Relaxed structures from a DFT study of the reaction AsH3(g) → AsH2* + H* (dissociative adsorption) at the two atoms of one dimer (bare Si and bare Si) on clean Si(001)-2×1, strained by −3.0% in its plane

They can include metastable forms and reference structures, such as a clean host or a free molecule. Learned potentials proposed many of the starting structures, and made any amorphous part.

A slab (H32Si112), relaxed in r2SCAN+rVV10 with the first 64 atoms held:
144
Lattice="14.9135 0 0 0 14.9135 0 0 0 22.5" pbc="T T F"
H 1.864 0.753 6
H 5.593 0.753 6
H 9.321 0.753 6
H 13.049 0.753 6
H 1.864 2.975 6
H 5.593 2.975 6
H 9.321 2.975 6
H 13.049 2.975 6
H 1.864 4.482 6
H 5.593 4.482 6
H 9.321 4.482 6
H 13.049 4.482 6
H 1.864 6.704 6
H 5.593 6.704 6
H 9.321 6.704 6
H 13.049 6.704 6
H 1.864 8.21 6
H 5.593 8.21 6
H 9.321 8.21 6
H 13.049 8.21 6
H 1.864 10.432 6
H 5.593 10.432 6
H 9.321 10.432 6
H 13.049 10.432 6
H 1.864 11.938 6
H 5.593 11.938 6
H 9.321 11.938 6
H 13.049 11.938 6
H 1.864 14.16 6
H 5.593 14.16 6
H 9.321 14.16 6
H 13.049 14.16 6
Si 1.864 1.864 6.993
Si 5.593 1.864 6.993
Si 9.321 1.864 6.993
Si 13.049 1.864 6.993
Si 1.864 5.593 6.993
Si 5.593 5.593 6.993
Si 9.321 5.593 6.993
Si 13.049 5.593 6.993
Si 1.864 9.321 6.993
Si 5.593 9.321 6.993
Si 9.321 9.321 6.993
Si 13.049 9.321 6.993
Si 1.864 13.049 6.993
Si 5.593 13.049 6.993
Si 9.321 13.049 6.993
Si 13.049 13.049 6.993
Si 0 1.864 8.38
Si 3.728 1.864 8.38
Si 7.457 1.864 8.38
Si 11.185 1.864 8.38
Si 0 5.593 8.38
Si 3.728 5.593 8.38
Si 7.457 5.593 8.38
Si 11.185 5.593 8.38
Si 0 9.321 8.38
Si 3.728 9.321 8.38
Si 7.457 9.321 8.38
Si 11.185 9.321 8.38
Si 0 13.049 8.38
Si 3.728 13.049 8.38
Si 7.457 13.049 8.38
Si 11.185 13.049 8.38
Si 3.747 0 9.766
Si 7.395 0 9.769
Si 11.204 0 9.766
Si 14.852 0 9.77
Si 3.791 3.728 9.769
Si 7.438 3.729 9.766
Si 11.247 3.728 9.769
Si 14.895 3.729 9.766
Si 3.747 7.457 9.766
Si 7.395 7.457 9.769
Si 11.203 7.457 9.766
Si 14.851 7.457 9.769
Si 3.791 11.185 9.769
Si 7.438 11.185 9.766
Si 11.247 11.185 9.769
Si 14.895 11.185 9.766
Si 1.842 0 11.064
Si 1.887 3.729 11.064
Si 9.344 3.728 11.063
Si 1.841 7.457 11.064
Si 9.298 7.455 11.064
Si 1.887 11.186 11.064
Si 9.344 11.185 11.064
Si 9.298 14.912 11.063
Si 5.562 0 11.246
Si 13.019 0 11.246
Si 5.623 3.729 11.246
Si 13.08 3.728 11.246
Si 5.562 7.457 11.246
Si 13.019 7.456 11.246
Si 5.623 11.186 11.246
Si 13.08 11.185 11.246
Si 1.864 1.865 12.427
Si 9.322 1.863 12.425
Si 1.864 5.593 12.428
Si 9.321 5.591 12.429
Si 1.864 9.321 12.427
Si 9.321 9.32 12.426
Si 1.865 13.05 12.428
Si 9.321 13.048 12.428
Si 5.592 1.865 12.676
Si 13.049 1.864 12.676
Si 5.593 5.593 12.676
Si 13.049 5.592 12.676
Si 5.592 9.322 12.677
Si 13.049 9.321 12.676
Si 5.593 13.05 12.676
Si 13.049 13.049 12.676
Si 0.088 1.745 13.978
Si 7.546 1.747 13.975
Si 3.64 1.984 13.978
Si 11.097 1.983 13.977
Si 3.641 5.475 13.979
Si 11.098 5.474 13.98
Si 0.087 5.71 13.979
Si 7.544 5.713 13.98
Si 0.088 9.201 13.978
Si 7.545 9.204 13.977
Si 3.64 9.44 13.978
Si 11.097 9.439 13.978
Si 3.641 12.931 13.979
Si 11.098 12.931 13.979
Si 0.088 13.167 13.979
Si 7.545 13.169 13.979
Si 2.739 0.001 14.723
Si 10.195 0 14.723
Si 0.99 3.727 14.723
Si 8.448 3.73 14.722
Si 2.738 7.457 14.723
Si 10.195 7.457 14.724
Si 0.99 11.184 14.723
Si 8.448 11.186 14.723
Si 0.535 -0.001 15.515
Si 7.992 0.003 15.515
Si 3.193 3.729 15.516
Si 10.651 3.728 15.515
Si 0.535 7.456 15.516
Si 7.992 7.459 15.516
Si 3.194 11.186 15.516
Si 10.651 11.185 15.516

A slab (AsH35Si112), relaxed in r2SCAN+rVV10 with the first 64 atoms held:
148
Lattice="14.9135 0 0 0 14.9135 0 0 0 25" pbc="T T F"
H 1.864 0.753 6
H 5.593 0.753 6
H 9.321 0.753 6
H 13.049 0.753 6
H 1.864 2.975 6
H 5.593 2.975 6
H 9.321 2.975 6
H 13.049 2.975 6
H 1.864 4.482 6
H 5.593 4.482 6
H 9.321 4.482 6
H 13.049 4.482 6
H 1.864 6.704 6
H 5.593 6.704 6
H 9.321 6.704 6
H 13.049 6.704 6
H 1.864 8.21 6
H 5.593 8.21 6
H 9.321 8.21 6
H 13.049 8.21 6
H 1.864 10.432 6
H 5.593 10.432 6
H 9.321 10.432 6
H 13.049 10.432 6
H 1.864 11.938 6
H 5.593 11.938 6
H 9.321 11.938 6
H 13.049 11.938 6
H 1.864 14.16 6
H 5.593 14.16 6
H 9.321 14.16 6
H 13.049 14.16 6
Si 1.864 1.864 6.993
Si 5.593 1.864 6.993
Si 9.321 1.864 6.993
Si 13.049 1.864 6.993
Si 1.864 5.593 6.993
Si 5.593 5.593 6.993
Si 9.321 5.593 6.993
Si 13.049 5.593 6.993
Si 1.864 9.321 6.993
Si 5.593 9.321 6.993
Si 9.321 9.321 6.993
Si 13.049 9.321 6.993
Si 1.864 13.049 6.993
Si 5.593 13.049 6.993
Si 9.321 13.049 6.993
Si 13.049 13.049 6.993
Si 0 1.864 8.38
Si 3.728 1.864 8.38
Si 7.457 1.864 8.38
Si 11.185 1.864 8.38
Si 0 5.593 8.38
Si 3.728 5.593 8.38
Si 7.457 5.593 8.38
Si 11.185 5.593 8.38
Si 0 9.321 8.38
Si 3.728 9.321 8.38
Si 7.457 9.321 8.38
Si 11.185 9.321 8.38
Si 0 13.049 8.38
Si 3.728 13.049 8.38
Si 7.457 13.049 8.38
Si 11.185 13.049 8.38
Si 3.75 0 9.767
Si 7.398 0 9.771
Si 11.203 0 9.765
Si 14.852 0 9.769
Si 3.792 3.729 9.771
Si 7.436 3.726 9.764
Si 11.242 3.729 9.771
Si 14.894 3.729 9.766
Si 3.751 7.457 9.766
Si 7.392 7.457 9.766
Si 11.203 7.457 9.764
Si 14.851 7.457 9.767
Si 3.792 11.185 9.771
Si 7.436 11.187 9.764
Si 11.242 11.185 9.771
Si 14.894 11.185 9.766
Si 1.843 0 11.062
Si 9.301 -0.001 11.068
Si 1.887 3.729 11.064
Si 9.336 3.73 11.066
Si 1.842 7.456 11.059
Si 9.295 7.456 11.056
Si 1.887 11.184 11.065
Si 9.336 11.185 11.066
Si 5.566 0 11.249
Si 13.02 -0.001 11.243
Si 5.625 3.73 11.249
Si 13.077 3.728 11.244
Si 5.565 7.457 11.248
Si 13.02 7.457 11.242
Si 5.626 11.183 11.249
Si 13.077 11.185 11.244
Si 1.867 1.864 12.427
Si 9.324 1.865 12.429
Si 1.867 5.596 12.427
Si 9.316 5.594 12.416
Si 1.867 9.317 12.427
Si 9.316 9.319 12.415
Si 1.867 13.05 12.427
Si 9.324 13.048 12.431
Si 5.602 1.865 12.68
Si 13.05 1.863 12.673
Si 5.611 5.594 12.68
Si 13.042 5.593 12.672
Si 5.611 9.32 12.68
Si 13.042 9.32 12.673
Si 5.602 13.049 12.679
Si 13.05 13.05 12.673
Si 11.071 5.495 13.939
Si 11.07 9.42 13.938
Si 0.087 1.741 13.975
Si 7.553 1.75 13.985
Si 3.646 1.983 13.976
Si 11.103 1.982 13.98
Si 3.65 5.474 13.973
Si 0.082 5.705 13.967
Si 7.561 5.729 13.988
Si 0.082 9.205 13.969
Si 7.561 9.184 13.986
Si 3.65 9.443 13.973
Si 3.646 12.935 13.976
Si 11.104 12.933 13.981
Si 0.087 13.168 13.975
Si 7.552 13.164 13.986
Si 2.74 0.002 14.72
Si 10.198 0 14.726
Si 0.988 3.724 14.715
Si 8.457 3.738 14.716
Si 2.761 7.459 14.724
Si 0.99 11.186 14.715
Si 8.456 11.175 14.715
Si 10.343 7.457 14.967
Si 7.996 0 15.519
Si 3.19 3.731 15.508
Si 10.665 3.746 15.488
Si 0.547 7.455 15.496
Si 3.192 11.187 15.508
Si 10.663 11.168 15.488
Si 0.537 14.912 15.513
Si 8.001 7.457 15.556
H 13.111 7.463 16.843
As 11.604 7.46 17.031
H 11.404 6.301 17.959
H 11.401 8.619 17.958

A slab (AsH35Si112), relaxed in r2SCAN+rVV10 with the first 64 atoms held:
148
Lattice="14.9135 0 0 0 14.9135 0 0 0 25" pbc="T T F"
H 1.864 0.753 6
H 5.593 0.753 6
H 9.321 0.753 6
H 13.049 0.753 6
H 1.864 2.975 6
H 5.593 2.975 6
H 9.321 2.975 6
H 13.049 2.975 6
H 1.864 4.482 6
H 5.593 4.482 6
H 9.321 4.482 6
H 13.049 4.482 6
H 1.864 6.704 6
H 5.593 6.704 6
H 9.321 6.704 6
H 13.049 6.704 6
H 1.864 8.21 6
H 5.593 8.21 6
H 9.321 8.21 6
H 13.049 8.21 6
H 1.864 10.432 6
H 5.593 10.432 6
H 9.321 10.432 6
H 13.049 10.432 6
H 1.864 11.938 6
H 5.593 11.938 6
H 9.321 11.938 6
H 13.049 11.938 6
H 1.864 14.16 6
H 5.593 14.16 6
H 9.321 14.16 6
H 13.049 14.16 6
Si 1.864 1.864 6.993
Si 5.593 1.864 6.993
Si 9.321 1.864 6.993
Si 13.049 1.864 6.993
Si 1.864 5.593 6.993
Si 5.593 5.593 6.993
Si 9.321 5.593 6.993
Si 13.049 5.593 6.993
Si 1.864 9.321 6.993
Si 5.593 9.321 6.993
Si 9.321 9.321 6.993
Si 13.049 9.321 6.993
Si 1.864 13.049 6.993
Si 5.593 13.049 6.993
Si 9.321 13.049 6.993
Si 13.049 13.049 6.993
Si 0 1.864 8.38
Si 3.728 1.864 8.38
Si 7.457 1.864 8.38
Si 11.185 1.864 8.38
Si 0 5.593 8.38
Si 3.728 5.593 8.38
Si 7.457 5.593 8.38
Si 11.185 5.593 8.38
Si 0 9.321 8.38
Si 3.728 9.321 8.38
Si 7.457 9.321 8.38
Si 11.185 9.321 8.38
Si 0 13.049 8.38
Si 3.728 13.049 8.38
Si 7.457 13.049 8.38
Si 11.185 13.049 8.38
Si 3.748 0 9.766
Si 7.4 0 9.771
Si 14.849 0 9.771
Si 3.792 3.728 9.767
Si 7.438 3.728 9.764
Si 11.249 3.728 9.766
Si 14.892 3.728 9.765
Si 3.749 7.457 9.766
Si 7.4 7.457 9.771
Si 11.207 7.459 9.763
Si 14.85 7.457 9.771
Si 3.79 11.185 9.769
Si 7.438 11.185 9.766
Si 11.243 11.185 9.772
Si 14.892 11.185 9.767
Si 11.205 14.912 9.764
Si 1.841 0 11.063
Si 9.305 0.001 11.066
Si 1.887 3.729 11.059
Si 9.346 3.728 11.055
Si 1.841 7.457 11.063
Si 9.306 7.456 11.065
Si 1.886 11.186 11.062
Si 9.34 11.185 11.071
Si 5.565 0 11.244
Si 13.017 0.002 11.248
Si 5.622 3.728 11.242
Si 13.078 3.728 11.246
Si 5.565 7.457 11.244
Si 13.017 7.455 11.248
Si 5.623 11.185 11.245
Si 13.075 11.185 11.248
Si 1.86 1.867 12.425
Si 9.324 1.867 12.417
Si 1.861 5.59 12.425
Si 9.327 5.591 12.413
Si 1.861 9.322 12.426
Si 9.316 9.318 12.432
Si 1.861 13.049 12.427
Si 9.316 13.052 12.433
Si 5.598 1.865 12.673
Si 13.034 1.867 12.68
Si 5.599 5.592 12.672
Si 13.035 5.59 12.678
Si 5.592 9.321 12.676
Si 13.041 9.32 12.679
Si 5.592 13.049 12.674
Si 13.041 13.05 12.678
Si 7.569 1.765 13.943
Si 7.572 5.693 13.936
Si 0.08 1.745 13.974
Si 3.643 1.981 13.968
Si 11.082 2.002 13.983
Si 3.645 5.478 13.968
Si 11.084 5.456 13.982
Si 0.081 5.708 13.973
Si 0.083 9.202 13.976
Si 7.538 9.201 13.985
Si 3.64 9.442 13.975
Si 11.09 9.437 13.985
Si 3.64 12.93 13.975
Si 11.09 12.936 13.986
Si 0.082 13.165 13.976
Si 7.537 13.167 13.984
Si 2.736 0 14.713
Si 10.188 0.012 14.714
Si 0.978 3.726 14.725
Si 10.19 7.446 14.713
Si 2.735 7.459 14.711
Si 0.988 11.184 14.719
Si 8.442 11.184 14.728
Si 8.296 3.73 14.963
Si 0.535 -0.001 15.509
Si 7.982 0.019 15.491
Si 3.19 3.729 15.502
Si 10.639 3.729 15.55
Si 7.984 7.433 15.491
Si 0.535 7.454 15.508
Si 3.191 11.186 15.513
Si 10.644 11.186 15.517
As 7.087 3.753 17.089
H 6.067 4.833 17.274
H 6.275 2.533 17.398
H 7.885 3.888 18.351
